Relaxed structures: I41md TaAs(001) on Pm-3n Nb3Pt(100)

9 cells of TaAs(001) on 4 of Nb3Pt(100), with [100] along [010]; the film is strained by +0.1% and +0.1% in the plane and +0.1% along its normal. The learned potential PET-MAD placed the film on the substrate, for up to three pairs of terminations. DFT then relaxed up to 6 Å on each side of the interface, with the rest of the substrate held and the rest of the film rigid, and the same atoms of each slab alone.

The interface (36 As, 60 Nb, 20 Pt and 36 Ta atoms), relaxed in r2SCAN+rVV10:
152
Lattice="10.3182 0 0 0 10.3182 0 0 0 38.4" pbc="T T F"
Nb 5.145 2.563 7.631
Nb 10.304 2.563 7.631
Nb 5.145 7.723 7.631
Nb 10.304 7.723 7.631
Pt 5.155 5.148 8.729
Pt 10.314 5.148 8.729
Pt 5.155 10.307 8.729
Pt 10.314 10.307 8.729
Nb 2.571 1.307 8.839
Nb 7.73 1.307 8.839
Nb 2.576 3.851 8.833
Nb 7.735 3.851 8.833
Nb 2.571 6.466 8.839
Nb 7.73 6.466 8.839
Nb 2.576 9.01 8.833
Nb 7.735 9.01 8.833
Nb 0.001 2.571 10.057
Nb 5.16 2.571 10.057
Nb 0.001 7.73 10.057
Nb 5.16 7.73 10.057
Nb 1.292 5.154 11.295
Nb 3.872 5.157 11.299
Nb 6.451 5.154 11.295
Nb 9.031 5.157 11.299
Nb 1.292 10.313 11.295
Nb 3.872 10.316 11.299
Nb 6.451 10.313 11.295
Nb 9.031 10.316 11.299
Pt 2.583 2.578 11.352
Pt 7.742 2.578 11.352
Pt 2.583 7.737 11.352
Pt 7.742 7.737 11.352
Nb 0.005 2.58 12.647
Nb 5.164 2.58 12.647
Nb 0.005 7.739 12.647
Nb 5.164 7.739 12.647
Pt 0 0 13.896
Pt 5.159 0 13.896
Nb 2.58 1.29 13.896
Nb 7.739 1.29 13.896
Nb 2.58 3.869 13.896
Nb 7.739 3.869 13.896
Pt 0 5.159 13.896
Pt 5.159 5.159 13.896
Nb 2.58 6.449 13.896
Nb 7.739 6.449 13.896
Nb 2.58 9.028 13.896
Nb 7.739 9.028 13.896
Nb 5.162 2.575 15.208
Nb 5.161 7.762 15.219
Nb 0.003 2.593 15.322
Nb 0.002 7.753 15.33
Nb 3.819 0.017 16.382
Nb 6.505 0.013 16.382
Pt 2.548 2.557 16.442
Pt 7.774 2.557 16.441
Nb 3.854 5.191 16.364
Nb 6.468 5.194 16.364
Nb 1.253 5.197 16.493
Nb 9.069 5.196 16.493
Pt 2.56 7.788 16.49
Pt 7.766 7.788 16.491
Nb 1.264 0.01 16.558
Nb 9.059 0.013 16.558
Nb 5.163 2.561 17.799
Nb 5.163 7.796 17.808
Nb 0.004 2.586 18.102
Nb 0.004 7.788 18.117
Pt 5.163 0.014 18.686
Nb 2.716 3.913 18.785
Nb 7.61 3.912 18.784
Pt 5.163 5.217 18.787
Nb 2.701 6.453 18.909
Nb 7.624 6.452 18.91
Pt 0.005 0.05 19.063
Pt 0.004 5.199 19.125
Nb 2.774 1.408 19.183
Nb 7.553 1.407 19.183
Nb 2.761 9.002 19.208
Nb 7.566 9.002 19.207
Ta 5.164 3.508 20.889
Ta 5.165 7.106 20.858
Ta 5.165 0.157 21.182
Ta 1.646 3.614 21.205
Ta 8.683 3.613 21.205
Ta 1.605 7.041 21.246
Ta 8.724 7.041 21.246
Ta 1.593 0.138 21.304
Ta 8.736 0.138 21.303
As 3.479 5.324 21.939
As 6.851 5.324 21.939
As 3.431 1.881 22.011
As 6.898 1.881 22.011
As 3.451 8.736 22.026
As 6.878 8.736 22.026
As 0.005 1.919 22.201
As 0.005 5.308 22.21
As 0.005 8.726 22.261
Ta 3.446 0.161 24.002
Ta 6.884 0.161 24.002
Ta 3.457 3.613 23.986
Ta 6.873 3.613 23.985
Ta 3.447 7.016 23.985
Ta 6.883 7.017 23.985
Ta 0.006 3.602 24.12
Ta 0.006 7.019 24.147
Ta 0.006 0.169 24.155
As 1.762 1.891 25.021
As 5.165 1.885 24.98
As 8.568 1.891 25.021
As 1.76 5.31 25.018
As 5.165 5.321 24.985
As 8.569 5.31 25.019
As 1.76 8.749 25.026
As 5.165 8.748 24.98
As 8.57 8.749 25.026
Ta 0.006 1.878 26.96
Ta 3.445 1.878 26.96
Ta 6.885 1.878 26.96
Ta 0.006 5.318 26.96
Ta 3.445 5.318 26.96
Ta 6.885 5.318 26.96
Ta 0.006 8.757 26.96
Ta 3.445 8.757 26.96
Ta 6.885 8.757 26.96
As 1.726 0.158 27.942
As 5.165 0.158 27.942
As 8.605 0.158 27.942
As 1.726 3.598 27.942
As 5.165 3.598 27.942
As 8.605 3.598 27.942
As 1.726 7.037 27.942
As 5.165 7.037 27.942
As 8.605 7.037 27.942
Ta 1.729 1.876 29.947
Ta 5.168 1.876 29.947
Ta 8.608 1.876 29.947
Ta 1.729 5.315 29.947
Ta 5.168 5.315 29.947
Ta 8.608 5.315 29.947
Ta 1.729 8.754 29.947
Ta 5.168 8.754 29.947
Ta 8.608 8.754 29.947
As 0.007 0.156 30.905
As 3.446 0.156 30.905
As 6.886 0.156 30.905
As 0.007 3.595 30.905
As 3.446 3.595 30.905
As 6.886 3.595 30.905
As 0.007 7.035 30.905
As 3.446 7.035 30.905
As 6.886 7.035 30.905

The strained slab of I41md TaAs(001) alone (36 As and 36 Ta atoms), relaxed in r2SCAN+rVV10:
72
Lattice="10.3182 0 0 0 10.3182 0 0 0 24" pbc="T T F"
As 3.461 1.967 6.307
As 3.461 5.407 6.307
As 3.461 8.846 6.307
Ta 2.167 0.247 7.837
Ta 4.754 0.247 7.842
Ta 2.166 3.687 7.836
Ta 4.753 3.687 7.843
Ta 2.168 7.126 7.839
Ta 4.755 7.126 7.84
Ta 8.621 0.246 8.2
Ta 8.622 3.686 8.2
Ta 8.619 7.125 8.2
As 0.23 1.966 8.429
As 6.693 1.967 8.428
As 0.23 5.407 8.429
As 6.693 5.405 8.428
As 0.23 8.845 8.429
As 6.693 8.846 8.428
Ta 3.463 0.245 10.399
Ta 3.462 3.685 10.399
Ta 3.463 7.124 10.399
Ta 0.023 0.246 10.464
Ta 6.903 0.246 10.464
Ta 0.023 3.686 10.464
Ta 6.903 3.685 10.464
Ta 0.023 7.125 10.465
Ta 6.903 7.125 10.464
As 1.781 1.965 11.432
As 5.144 1.965 11.433
As 1.781 5.405 11.432
As 5.144 5.404 11.432
As 1.781 8.844 11.432
As 5.144 8.844 11.432
As 8.622 1.966 11.475
As 8.622 5.405 11.475
As 8.622 8.844 11.475
Ta 0.023 1.964 13.424
Ta 3.463 1.964 13.424
Ta 6.902 1.964 13.424
Ta 0.023 5.404 13.424
Ta 3.463 5.404 13.424
Ta 6.902 5.404 13.424
Ta 0.023 8.843 13.424
Ta 3.463 8.843 13.424
Ta 6.902 8.843 13.424
As 1.744 0.244 14.406
As 5.183 0.244 14.406
As 8.622 0.244 14.406
As 1.744 3.684 14.406
As 5.183 3.684 14.406
As 8.622 3.684 14.406
As 1.744 7.123 14.406
As 5.183 7.123 14.406
As 8.622 7.123 14.406
Ta 1.747 1.962 16.41
Ta 5.186 1.962 16.41
Ta 8.625 1.962 16.41
Ta 1.747 5.401 16.41
Ta 5.186 5.401 16.41
Ta 8.625 5.401 16.41
Ta 1.747 8.84 16.41
Ta 5.186 8.84 16.41
Ta 8.625 8.84 16.41
As 0.024 0.242 17.369
As 3.464 0.242 17.369
As 6.903 0.242 17.369
As 0.024 3.681 17.369
As 3.464 3.681 17.369
As 6.903 3.681 17.369
As 0.024 7.121 17.369
As 3.464 7.121 17.369
As 6.903 7.121 17.369

The interface (36 As, 60 Nb, 20 Pt and 36 Ta atoms), relaxed in r2SCAN+rVV10:
152
Lattice="10.3182 0 0 0 10.3182 0 0 0 35.84" pbc="T T F"
Nb 1.264 0.015 6.631
Nb 3.894 0.017 6.633
Nb 6.423 0.015 6.631
Nb 9.053 0.017 6.633
Nb 1.264 5.174 6.631
Nb 3.894 5.176 6.633
Nb 6.423 5.174 6.631
Nb 9.053 5.176 6.633
Pt 2.569 2.593 6.683
Pt 7.728 2.593 6.683
Pt 2.569 7.752 6.683
Pt 7.728 7.752 6.683
Nb 5.152 2.59 7.633
Nb 10.311 2.59 7.633
Nb 5.152 7.749 7.633
Nb 10.311 7.749 7.633
Pt 5.157 0.004 9.114
Pt 10.316 0.004 9.114
Nb 2.575 1.294 9.11
Nb 7.734 1.294 9.11
Nb 2.574 3.88 9.109
Nb 7.733 3.88 9.109
Pt 5.157 5.163 9.114
Pt 10.316 5.163 9.114
Nb 2.575 6.453 9.11
Nb 7.734 6.453 9.11
Nb 2.574 9.039 9.109
Nb 7.733 9.039 9.109
Nb 5.155 2.582 10.294
Nb 10.314 2.582 10.294
Nb 5.155 7.741 10.294
Nb 10.314 7.741 10.294
Nb 1.29 0 11.641
Nb 3.869 0 11.641
Nb 6.449 0 11.641
Nb 9.028 0 11.641
Pt 2.58 2.58 11.641
Pt 7.739 2.58 11.641
Nb 1.29 5.159 11.641
Nb 3.869 5.159 11.641
Nb 6.449 5.159 11.641
Nb 9.028 5.159 11.641
Pt 2.58 7.739 11.641
Pt 7.739 7.739 11.641
Nb 5.167 2.558 12.89
Nb 10.301 2.58 12.878
Nb 10.301 7.739 12.878
Nb 5.167 7.761 12.89
Pt 10.309 5.16 14.082
Pt 0.023 0.001 14.168
Nb 2.572 1.26 14.239
Nb 2.592 3.83 14.17
Pt 5.189 5.16 14.16
Nb 2.592 6.489 14.17
Nb 2.572 9.059 14.239
Pt 5.148 0.001 14.282
Nb 7.714 1.292 14.303
Nb 7.721 3.865 14.295
Nb 7.721 6.454 14.296
Nb 7.715 9.027 14.303
Nb 5.148 2.566 15.425
Nb 5.148 7.753 15.425
Nb 10.201 2.496 15.452
Nb 10.201 7.823 15.452
Nb 1.438 5.159 16.435
Pt 2.477 2.445 16.611
Nb 9.05 5.159 16.588
Pt 2.477 7.875 16.611
Nb 3.991 5.16 16.701
Nb 8.973 0 16.765
Nb 6.518 5.159 16.89
Nb 6.371 0 16.986
Pt 7.646 2.491 17.084
Pt 7.646 7.828 17.085
Nb 1.143 0.001 17.243
Nb 3.8 0.001 17.29
Nb 4.708 2.973 17.946
Nb 4.708 7.347 17.945
Nb 0.293 3.355 17.959
Nb 0.293 6.965 17.959
Ta 2.358 5.159 19.429
Ta 2.291 1.7 19.477
Ta 9.145 1.652 19.457
Ta 8.954 5.16 19.509
Ta 2.291 8.619 19.477
Ta 9.145 8.667 19.458
Ta 5.767 5.16 19.587
Ta 5.877 1.53 19.658
Ta 5.877 8.788 19.658
As 0.59 0 20.453
As 3.98 0 20.516
As 4.012 3.392 20.497
As 7.45 3.391 20.55
As 0.574 3.451 20.533
As 0.574 6.867 20.533
As 4.012 6.927 20.497
As 7.45 6.928 20.55
As 7.629 0 20.672
Ta 4.06 5.16 22.427
Ta 0.604 1.711 22.459
Ta 4.049 1.712 22.476
Ta 0.607 5.159 22.451
Ta 7.483 5.159 22.501
Ta 0.604 8.608 22.459
Ta 4.049 8.607 22.476
Ta 7.499 1.736 22.553
Ta 7.499 8.583 22.553
As 2.32 0 23.444
As 2.331 3.439 23.433
As 2.331 6.88 23.433
As 5.761 0 23.463
As 9.227 0 23.471
As 5.75 3.446 23.459
As 9.224 3.45 23.458
As 5.75 6.872 23.459
As 9.224 6.869 23.458
Ta 0.61 0 25.404
Ta 4.049 0 25.404
Ta 7.489 0 25.404
Ta 0.61 3.44 25.404
Ta 4.049 3.44 25.404
Ta 7.489 3.44 25.404
Ta 0.61 6.879 25.404
Ta 4.049 6.879 25.404
Ta 7.489 6.879 25.404
As 2.33 1.72 26.386
As 5.769 1.72 26.386
As 9.209 1.72 26.386
As 2.33 5.159 26.386
As 5.769 5.159 26.386
As 9.209 5.159 26.386
As 2.33 8.598 26.386
As 5.769 8.598 26.386
As 9.209 8.598 26.386
Ta 2.333 3.437 28.39
Ta 5.772 3.437 28.39
Ta 9.212 3.437 28.39
Ta 2.333 6.876 28.39
Ta 5.772 6.876 28.39
Ta 9.212 6.876 28.39
Ta 2.333 10.316 28.39
Ta 5.772 10.316 28.39
Ta 9.212 10.316 28.39
As 0.611 1.717 29.349
As 4.05 1.717 29.349
As 7.489 1.717 29.349
As 0.611 5.156 29.349
As 4.05 5.156 29.349
As 7.489 5.156 29.349
As 0.611 8.596 29.349
As 4.05 8.596 29.349
As 7.489 8.596 29.349
